Relaxed structures from a DFT study of interstitial Cu at the Σ7 (321)[-111] symmetric tilt grain boundary in diamond-cubic Si

They can include metastable forms and reference structures, such as a clean host or a free molecule. Learned potentials proposed many of the starting structures, and made any amorphous part.

A periodic cell (CuSi252, charge +1), relaxed in r2SCAN:
253
Lattice="12.5729 -5.8805 0 3.1432 11.7609 0 0 0 30.6674" pbc="T T T"
Si 8.698 -0.338 0.295
Si 5.556 5.544 0.295
Si 14.985 5.543 0.297
Si 6.39 -0.19 0.619
Si 3.247 5.692 0.62
Si 12.677 5.69 0.623
Si 8.734 -4.045 1.415
Si 5.591 1.835 1.416
Si 2.448 7.716 1.418
Si 3.27 2.012 1.554
Si 12.7 2.011 1.555
Si 9.556 7.892 1.554
Si 12.724 -1.75 1.695
Si 9.579 4.13 1.696
Si 6.436 10.011 1.695
Si 5.628 -1.773 2.147
Si 2.486 4.108 2.147
Si 11.914 4.106 2.151
Si 0.073 0.21 2.502
Si 9.502 0.209 2.5
Si 6.359 6.091 2.5
Si 2.405 0.203 2.67
Si 11.834 0.202 2.67
Si 8.691 6.084 2.67
Si 11.965 -3.492 3.194
Si 8.821 2.387 3.193
Si 5.679 8.269 3.194
Si 9.64 -3.473 3.45
Si 6.496 2.406 3.451
Si 3.354 8.289 3.453
Si 8.753 -1.38 4.077
Si 5.612 4.501 4.077
Si 15.04 4.502 4.08
Si 6.407 -1.348 4.271
Si 3.265 4.533 4.27
Si 12.694 4.533 4.274
Si 3.265 0.7 4.831
Si 12.696 0.698 4.83
Si 9.552 6.581 4.83
Si 5.635 0.76 4.902
Si 2.493 6.641 4.901
Si 11.921 6.642 4.9
Si 12.718 -3.072 5.456
Si 9.572 2.807 5.456
Si 6.429 8.69 5.457
Si 2.484 2.792 5.614
Si 11.911 2.787 5.616
Si 8.768 8.671 5.614
Si 9.566 -0.945 6.245
Si 6.425 4.937 6.244
Si 3.28 10.821 6.248
Si 2.497 -0.987 6.264
Si 11.926 -0.99 6.262
Si 8.785 4.891 6.262
Si 11.921 -4.726 6.976
Si 8.775 1.147 6.969
Si 5.636 7.029 6.971
Si 6.417 1.173 7.061
Si 3.278 7.054 7.058
Si 12.706 7.057 7.057
Si 8.77 -2.597 7.732
Si 5.632 3.284 7.732
Si 2.487 9.163 7.73
Si 6.414 -2.65 7.787
Si 3.276 3.232 7.785
Si 12.705 3.23 7.788
Si 3.279 -0.559 8.449
Si 12.713 -0.568 8.448
Si 9.568 5.318 8.447
Si 5.631 -0.529 8.481
Si 2.494 5.354 8.479
Si 11.921 5.353 8.475
Si 12.709 -4.325 9.189
Si 2.496 1.531 9.214
Si 9.549 1.543 9.186
Si 11.908 1.514 9.198
Si 6.42 7.425 9.183
Si 8.781 7.404 9.213
Si 9.553 -2.17 9.903
Si 11.912 -2.231 9.899
Si 8.777 3.642 9.89
Si 6.418 3.712 9.903
Si 5.637 9.521 9.889
Si 3.281 9.598 9.894
Si 12.713 5.802 10.644
Si 6.4 -0.095 10.662
Si 8.746 -0.102 10.703
Si 3.276 5.789 10.656
Si 5.625 5.784 10.709
Si 15.06 5.787 10.704
Si 8.79 -3.834 11.36
Si 3.297 1.951 11.391
Si 12.733 1.954 11.369
Si 5.652 2.052 11.362
Si 9.576 7.819 11.391
Si 2.526 7.934 11.356
Si 5.634 -1.838 12.046
Si 2.495 4.058 12.042
Si 11.925 4.065 12.023
Si 12.705 -1.833 12.074
Si 9.549 4.037 12.067
Si 6.408 9.926 12.062
Si 11.812 0.226 12.818
Si 2.461 0.25 12.809
Si 8.728 6.118 12.809
Si 0.139 0.334 12.925
Si 9.492 0.307 12.942
Si 6.401 6.194 12.94
Si 9.583 -3.385 13.539
Si 6.416 2.518 13.548
Si 3.32 8.419 13.538
Si 11.942 -3.44 13.633
Si 8.779 2.444 13.635
Si 5.68 8.323 13.639
Cu 12.888 2.093 13.928
Si 6.556 -1.425 14.146
Si 3.383 4.501 14.144
Si 12.903 4.51 14.121
Si 8.837 -1.338 14.528
Si 5.676 4.579 14.523
Si 15.185 4.6 14.528
Si 5.622 0.635 14.645
Si 11.867 6.519 14.65
Si 2.437 6.576 14.666
Si 3.352 -0.076 14.925
Si 9.612 5.788 14.926
Si 12.725 -0.125 14.985
Si 12.729 -2.441 15.648
Si 9.586 3.482 15.628
Si 6.444 9.382 15.637
Si 11.901 3.31 15.946
Si 5.61 -2.531 15.957
Si 2.469 3.361 15.953
Si 3.271 1.332 16.75
Si 12.686 1.288 16.814
Si 9.544 7.198 16.754
Si 5.592 1.149 16.887
Si 2.436 7.029 16.916
Si 11.868 7.01 16.893
Si 8.703 -0.98 17.038
Si 5.565 4.914 17.035
Si 15.018 4.919 17.04
Si 6.367 -0.95 17.489
Si 3.231 4.932 17.494
Si 12.682 4.912 17.467
Si 8.789 2.944 17.844
Si 5.642 8.831 17.842
Si 11.919 -2.939 17.859
Si 9.588 -2.937 18.012
Si 6.455 2.958 18.005
Si 3.311 8.841 18.02
Si 9.451 0.763 18.547
Si 6.32 6.654 18.539
Si 12.615 -5.108 18.552
Si 11.768 0.744 18.844
Si 2.368 0.762 18.789
Si 8.645 6.632 18.793
Si 3.244 -1.337 19.419
Si 12.673 -1.348 19.433
Si 9.534 4.538 19.417
Si 5.591 -1.372 19.614
Si 2.447 4.511 19.616
Si 11.883 4.5 19.595
Si 8.73 -3.422 20.176
Si 3.225 2.404 20.247
Si 5.595 2.465 20.171
Si 2.447 8.345 20.181
Si 9.504 8.28 20.246
Si 12.651 2.403 20.262
Si 11.857 -5.528 20.81
Si 8.704 0.351 20.809
Si 5.57 6.236 20.802
Si 12.661 6.246 20.947
Si 6.367 0.371 20.96
Si 3.231 6.253 20.96
Si 11.859 -1.779 21.6
Si 9.498 -1.733 21.608
Si 8.721 4.107 21.588
Si 6.36 4.152 21.605
Si 3.216 10.031 21.614
Si 5.575 9.99 21.589
Si 12.652 -3.868 22.324
Si 9.505 2.014 22.319
Si 6.363 7.897 22.317
Si 2.438 1.992 22.406
Si 11.863 1.992 22.418
Si 8.722 7.87 22.406
Si 3.225 -0.118 23.079
Si 5.579 -0.065 23.132
Si 12.656 -0.119 23.08
Si 2.438 5.815 23.132
Si 9.513 5.761 23.076
Si 11.868 5.811 23.123
Si 6.362 -2.187 23.827
Si 8.715 -2.155 23.794
Si 3.221 3.694 23.827
Si 5.575 3.728 23.792
Si 12.649 3.695 23.833
Si 15.003 3.727 23.798
Si 11.865 -4.261 24.534
Si 8.721 1.621 24.531
Si 5.579 7.502 24.529
Si 9.504 -4.243 24.551
Si 6.36 1.641 24.556
Si 3.218 7.521 24.558
Si 2.438 -0.544 25.248
Si 9.51 -0.474 25.232
Si 11.868 -0.545 25.249
Si 8.726 5.336 25.246
Si 6.368 5.408 25.231
Si 3.224 11.287 25.237
Si 2.441 3.26 26.007
Si 11.869 3.261 26.012
Si 8.726 9.14 26.007
Si 12.664 -2.616 26.055
Si 9.52 3.265 26.054
Si 6.377 9.146 26.053
Si 3.203 1.12 26.705
Si 12.633 1.12 26.706
Si 5.561 1.223 26.733
Si 9.49 7 26.704
Si 2.418 7.103 26.734
Si 11.848 7.101 26.729
Si 6.365 -0.88 27.384
Si 8.735 -0.877 27.404
Si 3.222 5.001 27.385
Si 5.592 5.003 27.404
Si 12.651 5.002 27.388
Si 15.021 5.003 27.408
Si 9.555 -2.958 28.143
Si 6.412 2.923 28.146
Si 3.269 8.803 28.148
Si 11.88 -3.03 28.283
Si 8.736 2.85 28.283
Si 5.594 8.731 28.282
Si 2.41 0.659 28.884
Si 11.84 0.659 28.885
Si 8.697 6.539 28.883
Si 12.625 -5.155 28.974
Si 9.482 0.725 28.972
Si 6.339 6.606 28.971
Si 5.434 -1.297 29.481
Si 2.291 4.584 29.482
Si 11.72 4.584 29.485
Si 3.151 -1.393 29.855
Si 12.581 -1.393 29.855
Si 9.437 4.487 29.855
Si 3.235 2.529 29.979
Si 12.665 2.529 29.98
Si 9.522 8.409 29.978
Si 8.649 -2.642 30.254
Si 5.505 3.24 30.256
Si 14.935 3.239 30.258

A periodic cell (CuSi252, charge +1), relaxed in r2SCAN:
253
Lattice="12.5729 -5.8805 0 3.1432 11.7609 0 0 0 30.6674" pbc="T T T"
Si 6.668 -1.791 0.14
Si 3.525 4.09 0.141
Si 12.955 4.089 0.141
Si 5.869 0.234 0.937
Si 2.726 6.115 0.939
Si 12.156 6.115 0.934
Si 3.548 0.411 1.075
Si 12.978 0.411 1.076
Si 9.835 6.291 1.074
Si 13.002 -3.351 1.216
Si 9.858 2.53 1.215
Si 6.715 8.41 1.216
Si 2.764 2.507 1.669
Si 12.193 2.507 1.67
Si 9.05 8.387 1.668
Si 9.781 -1.391 2.02
Si 6.637 4.49 2.021
Si 3.495 10.37 2.022
Si 12.113 -1.398 2.191
Si 8.969 4.483 2.19
Si 5.826 10.363 2.191
Si 12.244 -5.093 2.714
Si 9.1 0.787 2.713
Si 5.957 6.668 2.715
Si 6.775 0.806 2.972
Si 3.632 6.688 2.974
Si 13.062 6.688 2.968
Si 9.032 -2.981 3.596
Si 5.89 2.899 3.598
Si 2.747 8.782 3.601
Si 6.686 -2.948 3.791
Si 3.543 2.933 3.792
Si 12.973 2.933 3.793
Si 3.544 -0.901 4.352
Si 12.975 -0.901 4.351
Si 5.913 -0.841 4.423
Si 2.772 5.04 4.424
Si 9.83 4.981 4.35
Si 12.2 5.042 4.418
Si 0.423 1.208 4.978
Si 9.851 1.208 4.975
Si 6.708 7.088 4.978
Si 2.763 1.19 5.135
Si 12.19 1.189 5.135
Si 9.047 7.071 5.135
Si 12.207 -2.589 5.784
Si 9.847 -2.545 5.764
Si 6.703 3.336 5.765
Si 9.063 3.291 5.781
Si 3.56 9.219 5.77
Si 5.92 9.171 5.785
Si 9.053 -0.454 6.486
Si 5.914 5.428 6.494
Si 15.344 5.433 6.496
Si 6.695 -0.429 6.582
Si 3.556 5.453 6.582
Si 12.986 5.46 6.574
Si 9.049 -4.195 7.252
Si 3.554 1.63 7.307
Si 12.985 1.63 7.306
Si 5.91 1.682 7.252
Si 9.837 7.51 7.307
Si 2.767 7.562 7.254
Si 12.994 -2.163 7.969
Si 5.912 -2.13 8.004
Si 9.844 3.72 7.967
Si 2.774 3.752 8.005
Si 12.198 3.754 7.987
Si 6.701 9.597 7.972
Si 2.774 -0.075 8.733
Si 9.837 -0.058 8.697
Si 12.195 -0.079 8.726
Si 0.416 -0.047 8.709
Si 6.697 5.824 8.707
Si 9.057 5.805 8.734
Si 9.838 -3.762 9.421
Si 12.196 -3.831 9.419
Si 9.051 2.033 9.398
Si 6.691 2.109 9.425
Si 5.911 7.918 9.414
Si 3.552 7.989 9.424
Si 12.999 4.242 10.143
Si 6.686 -1.698 10.186
Si 9.036 -1.693 10.222
Si 3.551 4.185 10.185
Si 5.902 4.182 10.233
Si 2.771 10.067 10.231
Si 3.559 0.34 10.914
Si 5.918 0.444 10.876
Si 13.012 0.353 10.897
Si 9.855 6.222 10.912
Si 2.799 6.327 10.891
Si 12.211 6.349 10.887
Si 12.227 2.492 11.498
Si 12.978 -3.439 11.595
Si 9.823 2.449 11.572
Si 2.775 2.451 11.574
Si 6.683 8.32 11.588
Si 9.054 8.324 11.57
Si 9.009 4.524 12.336
Si 5.865 10.399 12.336
Si 12.143 -1.344 12.356
Si 9.802 -1.296 12.466
Si 6.682 4.589 12.464
Si 3.539 10.477 12.465
Si 9.022 0.839 13.147
Si 6.661 0.909 13.067
Si 3.589 6.777 13.069
Si 13.009 6.786 13.066
Si 12.223 -5.038 13.168
Si 5.947 6.717 13.16
Cu 11.482 0.997 13.26
Si 13.152 2.879 13.648
Si 6.842 -3.024 13.667
Si 3.698 2.859 13.675
Si 2.859 8.828 14.046
Si 9.123 -2.928 14.059
Si 5.98 2.97 14.054
Si 5.891 -0.974 14.174
Si 2.757 4.916 14.174
Si 12.172 4.914 14.161
Si 3.62 -1.683 14.449
Si 9.909 4.2 14.446
Si 13.063 -1.687 14.469
Si 13.008 -3.995 15.166
Si 9.841 1.898 15.161
Si 6.721 7.774 15.156
Si 2.747 1.747 15.48
Si 12.184 1.729 15.505
Si 9.032 7.628 15.474
Si 3.54 -0.281 16.279
Si 12.985 -0.297 16.308
Si 9.824 5.6 16.28
Si 5.862 -0.457 16.414
Si 2.735 5.423 16.419
Si 12.147 5.434 16.404
Si 8.98 -2.575 16.565
Si 5.843 3.308 16.564
Si 2.711 9.186 16.553
Si 6.644 -2.555 17.012
Si 3.508 3.323 17.016
Si 12.95 3.351 17.004
Si 12.204 -4.536 17.369
Si 9.06 1.331 17.377
Si 5.922 7.23 17.364
Si 9.873 -4.528 17.534
Si 6.726 1.35 17.532
Si 3.59 7.234 17.537
Si 9.744 -0.842 18.067
Si 6.597 5.051 18.061
Si 3.456 10.93 18.062
Si 12.067 -0.859 18.336
Si 2.638 -0.849 18.316
Si 8.922 5.031 18.316
Si 9.809 2.937 18.938
Si 6.665 8.818 18.944
Si 12.954 -2.952 18.951
Si 2.728 2.904 19.139
Si 12.156 2.899 19.122
Si 9.012 8.785 19.136
Si 5.868 0.858 19.697
Si 2.727 6.74 19.698
Si 12.152 6.737 19.694
Si 3.498 0.796 19.77
Si 12.931 0.798 19.772
Si 9.783 6.678 19.768
Si 8.988 -1.252 20.329
Si 5.847 4.632 20.325
Si 15.276 4.63 20.324
Si 6.65 -1.233 20.48
Si 3.508 4.648 20.481
Si 12.937 4.645 20.471
Si 12.138 -3.38 21.117
Si 9.778 -3.336 21.129
Si 6.635 2.548 21.128
Si 8.996 2.502 21.109
Si 3.492 8.428 21.131
Si 5.852 8.385 21.113
Si 0.355 0.409 21.841
Si 9.785 0.411 21.839
Si 6.641 6.293 21.839
Si 2.714 0.386 21.929
Si 12.143 0.389 21.93
Si 8.999 6.267 21.927
Si 12.934 -1.721 22.599
Si 9.79 4.158 22.596
Si 12.145 4.209 22.646
Si 6.647 10.039 22.6
Si 5.859 -1.669 22.652
Si 2.716 4.212 22.653
Si 8.993 -3.757 23.315
Si 3.497 2.091 23.348
Si 5.851 2.125 23.314
Si 12.927 2.092 23.35
Si 2.708 8.005 23.316
Si 9.783 7.971 23.348
Si 6.638 0.038 24.077
Si 8.999 0.018 24.051
Si 3.495 5.918 24.078
Si 5.856 5.899 24.052
Si 12.925 5.916 24.073
Si 15.285 5.897 24.052
Si 9.788 -2.076 24.752
Si 12.146 -2.146 24.769
Si 9.002 3.733 24.767
Si 6.644 3.804 24.753
Si 5.859 9.614 24.769
Si 3.501 9.684 24.755
Si 2.718 1.657 25.528
Si 12.147 1.658 25.529
Si 9.004 7.537 25.528
Si 12.941 -4.218 25.573
Si 9.798 1.662 25.574
Si 6.654 7.543 25.575
Si 3.48 -0.483 26.226
Si 12.91 -0.482 26.226
Si 9.767 5.397 26.224
Si 5.838 -0.38 26.254
Si 2.695 5.501 26.255
Si 12.125 5.499 26.251
Si 6.642 -2.482 26.905
Si 9.012 -2.479 26.925
Si 3.499 3.399 26.906
Si 5.869 3.401 26.926
Si 12.929 3.399 26.906
Si 2.725 9.281 26.927
Si 9.832 -4.56 27.664
Si 6.689 1.321 27.667
Si 3.546 7.201 27.668
Si 12.157 -4.632 27.803
Si 9.014 1.248 27.803
Si 5.871 7.129 27.803
Si 2.687 -0.943 28.405
Si 12.117 -0.943 28.405
Si 8.974 4.937 28.403
Si 9.759 -0.877 28.492
Si 6.616 5.004 28.492
Si 3.473 10.884 28.493
Si 2.568 2.982 29.003
Si 11.998 2.982 29.003
Si 8.854 8.863 29.002
Si 12.858 -2.995 29.375
Si 9.715 2.885 29.375
Si 6.572 8.766 29.375
Si 3.513 0.927 29.5
Si 12.943 0.927 29.5
Si 9.799 6.807 29.498
Si 5.783 1.638 29.777
Si 2.64 7.519 29.778
Si 12.069 7.518 29.774
Si 8.976 -1.939 30.483
Si 5.833 3.943 30.484
Si 2.69 9.823 30.485

A periodic cell (CuSi252, charge +1), relaxed in r2SCAN:
253
Lattice="12.5729 -5.8805 0 3.1432 11.7609 0 0 0 30.6674" pbc="T T T"
Si 6.676 -1.77 0.159
Si 3.533 4.11 0.159
Si 12.963 4.11 0.159
Si 5.878 0.254 0.956
Si 2.734 6.134 0.958
Si 12.164 6.135 0.956
Si 3.556 0.43 1.093
Si 12.986 0.43 1.094
Si 9.843 6.311 1.093
Si 13.01 -3.332 1.235
Si 9.866 2.549 1.235
Si 6.723 8.429 1.235
Si 2.773 2.526 1.687
Si 12.202 2.527 1.687
Si 9.059 8.407 1.687
Si 9.789 -1.373 2.04
Si 6.647 4.508 2.04
Si 3.504 10.388 2.041
Si 12.121 -1.379 2.208
Si 8.978 4.502 2.209
Si 5.835 10.382 2.209
Si 12.252 -5.075 2.733
Si 9.108 0.805 2.733
Si 5.965 6.686 2.733
Si 6.784 0.824 2.991
Si 3.641 6.704 2.992
Si 13.07 6.705 2.99
Si 9.041 -2.963 3.616
Si 5.899 2.918 3.616
Si 2.755 8.798 3.617
Si 6.695 -2.93 3.81
Si 3.552 2.95 3.81
Si 12.982 2.951 3.81
Si 3.554 -0.884 4.37
Si 12.983 -0.884 4.368
Si 5.923 -0.823 4.442
Si 9.84 4.997 4.369
Si 2.78 5.056 4.442
Si 12.209 5.058 4.441
Si 0.431 1.224 4.995
Si 9.861 1.224 4.995
Si 6.718 7.105 4.996
Si 2.77 1.207 5.153
Si 12.199 1.207 5.151
Si 9.057 7.087 5.152
Si 12.215 -2.573 5.799
Si 9.855 -2.528 5.784
Si 9.072 3.308 5.801
Si 6.712 3.353 5.784
Si 3.57 9.232 5.785
Si 5.93 9.188 5.802
Si 9.066 -0.435 6.51
Si 5.922 5.445 6.51
Si 15.352 5.444 6.509
Si 6.707 -0.411 6.6
Si 3.564 5.468 6.6
Si 12.994 5.47 6.599
Si 9.06 -4.182 7.269
Si 3.562 1.645 7.324
Si 12.992 1.646 7.321
Si 5.918 1.699 7.27
Si 9.848 7.525 7.324
Si 2.774 7.577 7.269
Si 5.924 -2.114 8.02
Si 13 -2.146 7.983
Si 9.856 3.733 7.986
Si 2.781 3.766 8.023
Si 12.209 3.766 8.018
Si 6.713 9.614 7.987
Si 2.783 -0.06 8.749
Si 12.211 -0.061 8.745
Si 0.422 -0.042 8.721
Si 9.85 -0.04 8.722
Si 6.707 5.841 8.721
Si 9.068 5.819 8.748
Si 9.845 -3.755 9.439
Si 12.203 -3.827 9.417
Si 6.705 2.125 9.439
Si 9.063 2.055 9.427
Si 5.921 7.935 9.427
Si 3.563 8.002 9.437
Si 6.701 -1.68 10.199
Si 9.05 -1.683 10.244
Si 3.562 4.202 10.203
Si 5.911 4.198 10.245
Si 12.988 4.201 10.197
Si 2.764 10.073 10.239
Si 3.583 0.359 10.926
Si 13.013 0.364 10.921
Si 5.94 0.461 10.895
Si 9.864 6.239 10.925
Si 2.798 6.342 10.899
Si 12.221 6.341 10.892
Si 12.985 -3.417 11.587
Si 2.783 2.461 11.584
Si 9.837 2.46 11.6
Si 12.206 2.462 11.576
Si 6.696 8.34 11.6
Si 9.066 8.342 11.581
Si 12.15 -1.341 12.32
Si 9.022 4.54 12.346
Si 5.879 10.423 12.343
Si 9.827 -1.268 12.475
Si 6.695 4.618 12.473
Si 3.553 10.478 12.467
Si 12.21 -5.038 13.113
Si 6.732 0.918 13.074
Si 3.595 6.812 13.076
Si 12.998 6.806 13.075
Si 9.09 0.859 13.167
Si 5.952 6.742 13.172
Si 6.848 -3.002 13.68
Si 3.708 2.892 13.686
Si 13.144 2.886 13.668
Si 5.997 2.974 14.038
Si 9.131 -2.901 14.051
Si 2.85 8.859 14.055
Si 5.907 -0.945 14.179
Si 2.762 4.947 14.171
Si 12.193 4.935 14.181
Si 13.069 -1.65 14.432
Si 3.636 -1.651 14.456
Si 9.921 4.225 14.461
Si 13.01 -4.009 15.116
Si 9.859 1.918 15.165
Si 6.729 7.804 15.167
Si 2.763 1.761 15.485
Si 12.169 1.81 15.481
Si 9.038 7.655 15.489
Si 3.554 -0.262 16.299
Si 12.973 -0.221 16.271
Si 9.838 5.631 16.29
Si 5.876 -0.43 16.421
Si 2.749 5.462 16.415
Si 12.162 5.457 16.423
Si 5.922 3.334 16.541
Si 8.987 -2.54 16.557
Si 2.704 9.215 16.565
Cu 1.211 3.36 16.901
Si 6.652 -2.527 17.022
Si 3.604 3.36 17.048
Si 12.944 3.365 17.029
Si 12.198 -4.524 17.376
Si 9.076 1.376 17.377
Si 5.925 7.257 17.372
Si 9.865 -4.486 17.544
Si 6.744 1.369 17.55
Si 3.592 7.269 17.561
Si 9.74 -0.808 18.066
Si 6.612 5.083 18.074
Si 3.47 10.947 18.077
Si 2.649 -0.827 18.333
Si 12.066 -0.814 18.331
Si 8.938 5.061 18.328
Si 12.922 -2.93 19.05
Si 9.814 2.965 18.959
Si 6.673 8.839 18.959
Si 12.161 2.934 19.149
Si 9.021 8.813 19.147
Si 2.745 2.934 19.168
Si 5.876 0.889 19.712
Si 2.733 6.771 19.718
Si 12.16 6.765 19.709
Si 3.506 0.816 19.787
Si 12.94 0.829 19.787
Si 9.79 6.707 19.785
Si 8.996 -1.218 20.336
Si 5.857 4.657 20.338
Si 15.28 4.658 20.34
Si 6.655 -1.206 20.494
Si 3.518 4.686 20.506
Si 12.942 4.674 20.497
Si 9.002 2.532 21.127
Si 6.642 2.575 21.148
Si 5.861 8.411 21.128
Si 12.119 -3.365 21.207
Si 9.763 -3.306 21.151
Si 3.501 8.458 21.151
Si 0.366 0.419 21.87
Si 2.724 0.414 21.949
Si 9.788 0.439 21.856
Si 12.146 0.416 21.943
Si 6.648 6.318 21.855
Si 9.007 6.294 21.944
Si 12.945 -1.682 22.636
Si 9.795 4.184 22.616
Si 6.655 10.063 22.617
Si 5.867 -1.642 22.668
Si 2.727 4.237 22.676
Si 12.151 4.238 22.669
Si 8.995 -3.732 23.341
Si 5.859 2.15 23.334
Si 2.714 8.03 23.335
Si 3.506 2.116 23.371
Si 12.933 2.118 23.366
Si 9.785 7.996 23.368
Si 9.005 0.044 24.069
Si 6.645 0.063 24.096
Si 3.503 5.945 24.099
Si 5.864 5.923 24.069
Si 12.929 5.941 24.098
Si 15.29 5.918 24.081
Si 9.792 -2.05 24.774
Si 12.15 -2.122 24.799
Si 6.652 3.829 24.773
Si 9.01 3.758 24.787
Si 5.867 9.638 24.787
Si 3.509 9.705 24.778
Si 2.725 1.68 25.549
Si 12.153 1.681 25.546
Si 9.01 7.561 25.549
Si 12.949 -4.195 25.597
Si 9.804 1.687 25.593
Si 6.661 7.566 25.593
Si 3.488 -0.46 26.246
Si 9.773 5.421 26.245
Si 12.917 -0.457 26.25
Si 5.846 -0.357 26.273
Si 2.703 5.524 26.275
Si 12.131 5.523 26.274
Si 6.648 -2.459 26.925
Si 9.018 -2.456 26.947
Si 3.507 3.422 26.926
Si 5.876 3.424 26.945
Si 12.935 3.421 26.925
Si 2.732 9.302 26.949
Si 9.84 -4.537 27.686
Si 6.697 1.344 27.686
Si 3.554 7.223 27.689
Si 12.164 -4.611 27.825
Si 9.022 1.271 27.822
Si 5.879 7.151 27.823
Si 2.695 -0.923 28.424
Si 12.124 -0.922 28.427
Si 8.981 4.958 28.424
Si 9.766 -0.854 28.513
Si 6.624 5.026 28.512
Si 3.481 10.905 28.514
Si 2.575 3.003 29.022
Si 12.005 3.003 29.022
Si 8.862 8.884 29.022
Si 12.866 -2.974 29.397
Si 9.723 2.906 29.395
Si 6.579 8.786 29.395
Si 3.521 0.948 29.517
Si 12.951 0.949 29.519
Si 9.807 6.829 29.517
Si 5.791 1.659 29.796
Si 2.648 7.539 29.799
Si 12.077 7.54 29.796
Si 8.984 -1.918 30.504
Si 5.841 3.963 30.503
Si 2.698 9.843 30.505
